Relaxed structures: amorphous B52Si22Al18La8 oxide

A learned potential made each cell by melting and quenching, and DFT then relaxed it at 0 K.

A cell of the glass, with its volume free (Al7B20La3O61Si8), relaxed in r2SCAN+rVV10:
99
Lattice="11.0446 0 0 0 11.0446 0 0 0 11.0446" pbc="T T T"
B 0.053 9.611 0.03
O 1.509 6.133 0.472
O 7.189 8.918 0.45
Al 6.866 10.556 0.867
B 8.236 1.845 1.043
Si 2.608 2.277 0.993
O 8.448 5.548 1.123
Si 3.851 10.554 1.305
O 8.11 0.579 1.398
O 2.802 0.743 1.445
O 0.307 9.886 1.367
O 5.361 0.022 1.472
O 1.181 2.914 1.45
O 6.139 3.859 1.504
B 1.726 7.052 1.463
O 8.893 2.81 1.703
O 3.719 3.214 1.662
O 3.027 7.369 1.756
Si 9.072 4.383 2.041
B 0.858 4.052 2.133
O 10.656 4.572 2.064
O 0.688 7.661 2.097
B 0.624 9.038 2.372
Si 4.921 3.825 2.545
O 3.576 9.545 2.588
B 3.599 8.209 2.65
O 1.719 4.704 2.982
O 4.524 5.36 2.971
O 8.487 4.58 3.538
B 5.086 6.397 3.603
O 0.911 9.469 3.624
O 4.311 7.644 3.739
O 5.269 2.951 3.86
O 6.305 6.5 4.096
Al 7.907 6.015 4.363
O 9.06 7.314 4.413
Si 1.35 5.103 4.519
O 10.926 5.879 4.607
B 10.344 7.136 4.749
B 4.509 2.305 4.823
B 1.151 8.774 4.804
O 3.238 2.67 5.054
O 2.504 5.901 5.233
O 0.924 3.721 5.288
O 0.052 8.137 5.368
Al 4.064 8.484 5.405
O 2.346 8.774 5.408
O 5.073 1.247 5.49
La 9.592 3.428 5.461
O 8.519 1.476 5.674
O 4.84 9.979 5.653
B 4.398 0.151 5.959
O 8.061 5.303 6
Al 1.954 2.543 6.189
O 0.523 1.516 6.415
O 4.659 7.352 6.557
O 3.185 0.328 6.71
B 8.037 6.283 6.959
B 0.222 0.403 7.076
Si 8.65 1.089 7.195
B 5.589 6.499 7.157
O 6.914 6.945 7.289
O 9.958 0.05 7.412
O 10.455 4.639 7.434
La 2.909 5.82 7.457
O 9.257 6.727 7.487
B 2.532 10.415 7.478
O 1.112 10.489 7.527
O 5.126 5.354 7.653
B 10.469 5.991 7.653
O 2.388 3.216 7.779
O 7.438 0.243 7.881
O 8.954 2.458 8.017
O 0.479 6.721 8.048
O 3.086 9.479 8.256
La 10.336 8.797 8.47
Al 9.976 3.62 8.829
B 7.273 10.578 9.009
O 7.69 9.293 9.155
Si 1.882 3.239 9.334
O 0.34 2.862 9.444
O 2.234 4.823 9.7
O 9.376 4.865 9.843
O 2.884 7.07 9.757
O 5.562 2.429 9.873
Al 2.746 8.85 9.86
O 6.688 0.21 10.106
B 6.557 1.623 10.178
O 6.795 5.234 10.158
O 8.457 7.342 10.172
O 1.036 9.033 10.254
O 2.699 2.345 10.41
B 2.218 6.038 10.358
B 7.769 8.52 10.365
O 9.921 9.835 10.467
Si 8.263 5.755 10.559
Al 6.271 3.766 10.843
O 7.594 2.316 10.867
O 3.68 9.705 11.008

A cell of the glass, with its volume free (Al7B20La3O63Si9), relaxed in r2SCAN+rVV10:
102
Lattice="11.4662 0 0 0 11.4662 0 0 0 11.4662" pbc="T T T"
O 4.162 1.793 0.098
O 1.718 2.707 0.085
B 5.522 2.167 0.28
O 7.473 4.37 0.431
O 0.119 4.639 0.414
Al 8.096 5.984 0.652
Si 3.257 5.669 1.132
O 4.845 5.995 1.057
O 9.755 6.285 1.185
O 2.45 0.359 1.277
O 6.96 6.996 1.404
O 6.082 1.985 1.484
Al 1.062 7.954 1.507
O 1.419 9.646 1.535
Al 2.721 2.553 1.642
O 2.395 6.896 1.628
B 5.656 6.886 1.768
B 1.475 10.926 1.789
O 3.007 4.29 1.932
B 10.336 6.503 2.455
O 0.517 0.097 2.559
O 11.239 7.49 2.583
B 5.37 1.935 2.672
O 4.037 2.099 2.765
O 1.392 2.38 2.792
O 5.132 7.633 2.782
B 0.523 1.412 3.027
O 9.901 5.669 3.446
B 4.097 7.395 3.685
O 6.121 1.695 3.784
O 10.955 1.557 3.92
O 3.333 8.507 4.005
O 3.878 6.171 4.208
La 2.772 4.251 4.434
O 0.781 5.229 4.617
Si 10.685 5.233 4.815
O 1.429 9.7 4.81
La 10.865 10.562 4.911
B 5.51 1.711 4.993
B 2.635 9.13 4.993
O 10.117 3.727 5.26
Si 10.983 2.353 5.355
O 4.87 2.851 5.49
O 8.836 9.702 5.564
O 5.456 0.567 5.718
O 1.062 2.602 5.778
O 10.156 6.26 5.963
O 10.252 1.262 6.283
O 3.245 9.251 6.259
O 6.945 3.248 6.557
B 5.633 3.326 6.587
B 6.157 11.302 6.607
O 5.821 9.99 6.804
O 2.643 3.901 6.964
B 9.303 6.365 6.984
Si 9.09 9.093 7.012
O 10.751 9.251 7.036
B 1.382 3.013 7.155
Si 4.486 9.194 7.232
O 8.711 7.54 7.324
O 7.136 0.412 7.372
La 8.779 2.526 7.629
O 0.272 3.929 7.631
O 4.944 7.694 7.614
O 4.93 3.761 7.698
O 8.949 5.275 7.791
B 3.601 3.786 7.891
O 1.717 1.958 8.023
B 0.134 9.377 8.109
O 1.084 10.325 8.051
O 8.556 9.876 8.312
O 4.021 9.953 8.671
Si 7.785 11.22 8.793
B 0.134 4.369 8.906
O 6.696 6.168 8.929
Si 5.317 6.988 9.03
Si 8.114 5.501 9.174
O 4.154 5.871 9.222
O 11.371 8.509 9.163
Al 2.354 10.358 9.196
O 8.728 0.951 9.252
O 3.182 3.729 9.294
O 11.217 5.546 9.384
O 7.867 3.921 9.596
Al 1.962 2.248 9.697
O 6.591 10.798 9.763
O 0.445 3.339 9.882
B 3.422 4.998 9.92
O 2.52 0.489 10.089
Al 5.265 9.787 10.091
O 5.421 8.083 10.18
B 0.75 8.408 10.246
O 1.899 9.106 10.331
O 8.891 6.198 10.435
O 6.172 2.729 10.704
B 7.195 3.657 10.81
O 2.803 5.245 11.065
Al 10.75 6.042 11.053
B 0.719 3.658 11.253
O 0.328 7.562 11.289
O 4.373 10.524 11.371
Si 3.446 0.306 11.464

A cell of the glass, with its volume free (Al7B20La3O61Si8), relaxed in r2SCAN+rVV10:
99
Lattice="10.7636 0 0 0 10.7636 0 0 0 10.7636" pbc="T T T"
Al 8.641 8.87 0.099
B 4.169 4.06 0.468
O 2.842 4.488 0.498
Al 1.625 3.122 0.622
O 8.382 1.468 0.709
B 10.283 5.844 0.66
O 0.796 6.204 0.675
O 2.839 1.823 0.883
O 8.118 7.441 0.883
O 3.169 7.497 0.94
O 10.011 9.453 0.955
Al 2.318 5.98 1.387
O 4.494 9.748 1.413
O 0.992 0.559 1.546
O 5.915 2.041 1.576
O 4.934 4.213 1.564
O 9.504 5.777 1.789
B 5.774 9.325 1.816
B 2.244 1.024 1.869
B 8.425 6.616 1.875
O 6.823 10.159 1.889
Al 7.353 1.039 2.046
B 5.917 3.347 2.006
O 0.764 3.581 2.038
Si 0.313 9.906 2.062
O 5.85 7.996 2.174
Al 3.254 8.747 2.34
O 1.551 8.95 2.448
O 6.827 3.859 2.879
O 2.855 0.801 3.04
O 2.839 5.952 3.002
O 7.659 6.595 3.039
B 6.477 7.243 3.122
O 10.305 10.196 3.479
O 7.804 1.576 3.629
Si 0.206 3.579 3.57
O 9.368 3.762 3.673
Si 7.918 3.159 3.897
O 3.941 8.655 3.951
O 0.641 2.223 4.314
O 0.849 4.876 4.348
Si 2.442 5.166 4.34
O 5.821 7.11 4.341
O 3.091 3.643 4.372
Al 2.055 1.291 4.509
B 4.717 7.877 4.707
Si 10.759 10.039 5.019
B 3.892 2.926 5.217
O 1.518 10.545 5.312
O 7.419 3.563 5.431
O 5.098 3.493 5.527
O 10.534 8.471 5.504
O 3.446 1.675 5.592
O 3.042 5.966 5.571
B 6.285 2.932 5.92
B 9.281 8.095 5.941
O 8.252 9.045 5.914
O 9.751 0.139 5.981
O 4.536 7.847 6.079
B 8.632 10.282 6.427
B 3.376 6.91 6.546
O 6.341 1.785 6.601
O 9.012 6.924 6.562
La 6.589 6.081 6.794
La 3.489 10.097 6.793
O 2.357 7.874 6.856
O 7.949 -0.001 7.491
O 3.993 6.232 7.663
B 1.266 7.969 7.689
Si 6.657 0.848 7.862
O 5.317 0.017 8.147
O 5.852 4.275 8.114
O 0.508 6.987 8.147
O 1.111 9.325 8.052
O 6.569 7.821 8.227
Al 9.559 6.727 8.302
O 8.375 5.351 8.408
O 2.876 0.28 8.895
B 4.129 6.6 8.954
B 7.393 8.493 9.025
O 9.454 2.048 9.11
O 8.819 8.151 9.13
B 5.167 4.447 9.208
O 6.882 1.666 9.278
Si 1.538 10.248 9.321
O 3.511 7.778 9.364
O 0.306 0.446 9.603
B 10.729 1.782 9.565
B 8.637 4.877 9.651
O 4.792 5.722 9.769
O 0.758 2.789 9.96
O 7.152 9.445 10.007
Si 8.203 2.253 10.098
O 4.661 3.427 10.075
O 9.728 5.594 10.157
O 8.01 3.866 10.32
La 4.745 0.754 10.412
B 2.895 8.158 10.518
O 2.042 9.229 10.521

A cell of the glass, with its volume free (Al7B20La3O63Si9), relaxed in r2SCAN+rVV10:
102
Lattice="11.0342 0 0 0 11.0342 0 0 0 11.0342" pbc="T T T"
O 4.85 6.633 0.248
O 9.634 4.464 0.338
O 7.547 7.514 0.27
B 4.802 7.97 0.316
B 2.448 10.686 0.45
O 8.456 1.213 0.737
O 7.653 10.03 0.873
O 5.844 3.127 1.047
O 1.722 9.679 1.034
O 3.447 0.25 1.135
O 0.505 2.964 1.305
Si 0.878 8.339 1.3
O 5.458 8.635 1.36
Si 7.072 8.583 1.416
B 8.377 0.026 1.47
B 9.169 4.672 1.608
O 7.919 5.113 1.857
B 6.348 2.579 2.049
O 10.55 8.577 2.101
O 1.818 7.342 2.208
B 3.548 0.286 2.512
O 1.457 5.05 2.644
O 8.997 10.875 2.641
Si 0.473 3.756 2.723
O 9.982 4.478 2.743
O 7.815 8.201 2.811
B 1.359 6.352 3.014
O 4.779 10.962 3.041
O 6.87 2.043 3.055
Al 9.285 9.211 3.097
O 2.524 0.704 3.267
O 0.731 2.816 3.956
La 8.224 5.82 4.086
O 5.947 5.623 4.22
O 0.713 6.701 4.211
Al 1.678 1.471 4.537
Si 5.206 10.591 4.557
Al 6.978 1.954 4.837
O 9.447 8.85 4.798
O 6.702 0.118 4.907
O 8.082 3.53 4.896
O 5.047 9.055 4.937
B 1.224 7.506 5.194
O 5.381 2.504 5.416
O 0.737 0.406 5.5
B 4.286 1.747 5.54
O 2.987 2.296 5.547
B 5.755 5.773 5.501
O 2.564 7.429 5.545
O 4.242 0.378 5.6
O 2.821 5.051 5.581
B 3.266 6.275 5.693
B 10.361 9.117 5.738
O 0.491 8.396 5.909
B 8.675 2.989 6.017
O 4.636 6.507 6.07
O 8.206 1.723 6.253
O 6.781 5.528 6.425
Al 5.05 8.266 6.443
Al 2.457 3.654 6.499
O 6.841 8.074 6.722
O 10.183 10.16 6.663
B 0.304 11.028 6.68
O 0.818 3.218 6.775
O 9.514 3.7 6.822
O 9.087 6.619 6.83
B 10.833 4.065 6.857
O 0.091 5.416 7.022
La 7.491 10.621 7.214
Si 7.52 6.71 7.282
B 10.297 6.384 7.508
O 0.873 0.29 7.89
O 4.375 8.877 7.892
O 3.227 3.833 8.087
O 6.225 1.126 8.275
O 10.648 7.085 8.593
O 5.612 3.416 8.675
B 6.445 2.289 8.839
O 1.466 8.934 8.818
B 4.332 3.758 8.949
O 7.361 6.566 8.872
O 2.19 6.44 9.038
O 8.893 9.056 9.043
B 4.92 8.944 9.141
O 6.282 9.201 9.23
Si 1.072 10.437 9.23
O 8.722 0.319 9.258
Si 1.019 7.48 9.362
Al 2.421 4.83 9.519
B 9.467 10.187 9.487
O 7.545 2.621 9.666
Al 7.577 8.143 9.697
O 0.952 4.17 10.033
O 10.165 2.307 10.099
O 4.011 4.325 10.145
O 10.686 10.325 10.05
O 2.154 0.09 10.208
Si 8.711 1.634 10.236
O 4.218 8.698 10.303
Si 10.9 3.475 10.937
La 6.384 5.127 10.91
O 0.618 7.551 10.932

A cell of the glass, with its volume free (Al7B20La3O61Si8), relaxed in r2SCAN+rVV10:
99
Lattice="10.82 0 0 0 10.82 0 0 0 10.82" pbc="T T T"
O 7.229 2.921 0.045
O 3.568 3.38 0.206
O 10.301 0.397 0.457
La 1.371 4.577 0.5
Al 1.232 0.499 0.789
Si 4.627 4.449 0.773
O 9.49 8.63 0.788
O 5.25 8.851 0.975
O 7.854 10.751 1.037
O 3.976 5.872 1.172
Si 9.337 10.119 1.228
O 5.199 1.159 1.295
Al 9.927 7.043 1.284
Al 6.153 10.473 1.258
La 9.017 2.261 1.364
Si 1.825 8.304 1.351
O 1.275 2.092 1.624
O 0.811 7.11 1.725
O 1.436 9.823 1.655
Al 4.87 7.27 1.802
O 6.451 6.581 1.928
O 5.355 3.757 2.094
O 10.107 4.111 2.291
O 8.775 6.45 2.397
O 3.111 8.003 2.379
Si 5.421 2.211 2.504
B 7.56 6.974 2.593
B 1.83 2.538 2.78
O 9.599 10.572 2.803
O 2.111 3.9 2.97
O 6.914 1.764 3.104
O 6.233 10.269 3.317
O 7.487 8.031 3.527
B 9.921 3.816 3.593
O 4.472 1.755 3.706
O 2.116 1.671 3.793
O 10.032 2.401 3.845
O 4.941 7.827 3.755
B 6.683 0.676 3.991
Si 3.297 7.673 3.988
B 10.17 10.175 3.982
O 2.762 6.19 4.225
Si 6.255 8.768 4.207
O 10.343 8.84 4.195
B 3.335 1.533 4.413
Si 2.451 4.598 4.472
O 9.44 4.573 4.596
O 10.502 0.289 4.921
B 10.54 1.664 4.914
O 2.799 8.776 5.013
O 3.721 3.886 5.103
B 9.257 5.817 5.151
O 10.265 6.726 5.211
B 10.709 7.996 5.22
O 6.826 0.777 5.285
O 1.138 4.416 5.365
O 3.379 0.969 5.621
O 8.065 6.072 5.749
O 6.218 9.048 5.748
O 0.276 2.276 5.979
O 5.785 5.564 6.069
B 1.981 9.007 6.13
B 7.071 5.222 6.179
O 0.776 8.405 6.192
B 0.467 3.633 6.281
Al 4.449 4.557 6.557
Al 6.47 10.516 6.657
O 7.47 3.997 6.767
Si 3.435 0.326 7.072
O 2.433 9.868 7.085
B 6.625 3.149 7.414
O 3.136 5.272 7.354
O 4.968 0.11 7.504
O 5.267 3.32 7.545
O 0.005 4.057 7.459
O 7.852 10.702 7.682
B 8.197 1.127 8.053
O 7.069 2.048 8.121
O 2.885 1.417 8.172
O 9.393 1.58 8.401
B 2.598 5.927 8.395
O 2.771 7.326 8.424
Al 10.456 2.885 8.693
B 2.056 1.383 9.304
O 1.986 5.338 9.436
O 1.062 2.258 9.474
B 3.12 7.995 9.537
O 4.366 8.59 9.517
La 5.029 1.832 9.644
O 7.98 5.124 10.138
O 9.926 3.72 10.199
O 5.736 10.42 10.242
O 2.436 0.544 10.313
B 9.326 4.972 10.316
O 5.714 4.638 10.38
B 5.079 9.26 10.426
B 7.021 4.207 10.472
O 10.112 5.974 10.73
O 2.357 8.112 10.667

A cell of the glass, with its volume free (Al7B20La3O63Si9), relaxed in r2SCAN+rVV10:
102
Lattice="11.0656 0 0 0 11.0656 0 0 0 11.0656" pbc="T T T"
O 4.966 2.009 0.056
O 1.356 2.374 0.05
B 4.16 0.853 0.179
O 4.807 4.332 0.365
O 7.725 10.663 0.443
O 7.542 8.071 0.455
Al 9.461 4.197 0.585
O 2.619 5.253 0.611
O 0.122 4.639 0.664
B 3.928 5.27 0.85
O 0.388 6.979 0.777
B 1.158 8.099 0.768
O 8.765 5.758 0.953
O 1.113 10.987 1.025
Si 0.809 1.485 1.293
O 10.287 1.7 1.271
Si 8.054 9.318 1.33
O 4.123 0.302 1.406
B 0.18 5.838 1.511
O 2.138 8.336 1.639
O 4.461 6.265 1.702
O 9.501 9.182 2.046
B 9.236 2.07 2.073
O 8.91 3.384 2.093
O 8.55 1.11 2.74
O 1.581 1.902 2.684
O 7.083 9.468 2.656
O 10.962 5.714 2.823
B 5.194 6.095 2.801
Al 2.928 8.63 3.086
La 8.185 5.641 3.168
O 4.555 9.283 3.18
O 6.021 7.084 3.315
O 5.398 4.843 3.377
La 4.086 0.709 3.501
Si 6.007 8.72 3.544
B 7.864 1.508 3.834
O 6.56 1.786 3.835
Al 9.676 8.9 3.783
B 1.187 1.76 4.021
O 2.286 10.065 4.001
O 10.944 1.555 4.304
O 2.959 7.345 4.288
O 9.002 7.346 4.253
B 4.825 4.305 4.524
O 0.237 8.551 4.468
O 4.701 2.954 4.629
O 9.415 10.371 4.723
O 2.177 1.76 4.948
O 8.632 1.777 5.009
B 5.921 2.277 5.122
O 8.991 4.489 5.111
O 6.338 9.076 5.094
La 11.018 6.023 5.212
Si 1.284 9.534 5.177
Si 10.101 0.58 5.35
O 4.375 5.164 5.47
O 5.541 1.04 5.747
O 6.731 3.227 5.833
Si 8.344 3.243 5.869
Si 3.172 7.581 5.876
O 0.707 10.877 5.945
B 5.569 9 6.228
O 4.653 7.988 6.344
O 2.097 8.72 6.322
O 0.599 4.096 6.397
Al 1.996 0.992 6.539
B 3.42 5.068 6.461
O 2.689 6.228 6.655
O 9.886 0.885 6.931
O 3.452 0.244 7.003
Si 5.05 0.385 7.157
O 3.104 3.973 7.161
O 5.686 9.95 7.198
O 10.429 7.06 7.279
O 8.946 3.019 7.361
Si 1.521 3.765 7.649
B 9.658 1.934 7.777
O 1.659 2.061 7.937
O 5.548 1.282 8.376
B 9.892 7.116 8.404
O 10.232 1.807 9.007
B 6.551 1.861 9.124
O 1.099 4.393 9.056
O 6.552 3.221 9.215
B 10.479 0.576 9.545
O 9.32 7.206 9.52
O 7.54 1.038 9.61
Al 2.241 1.651 9.647
O 0.749 0.175 9.757
B 7.469 4.124 9.78
O 7.17 5.454 9.799
O 3.244 3.21 9.973
O 9.511 10.831 10.017
O 3.345 0.459 10.224
O 8.628 3.606 10.295
B 8.207 0.15 10.375
Al 1.624 4.193 10.709
Al 8.082 6.663 10.676
B 4.374 3.193 10.76
O 0.926 9.013 10.772
B 0.975 10.338 10.893
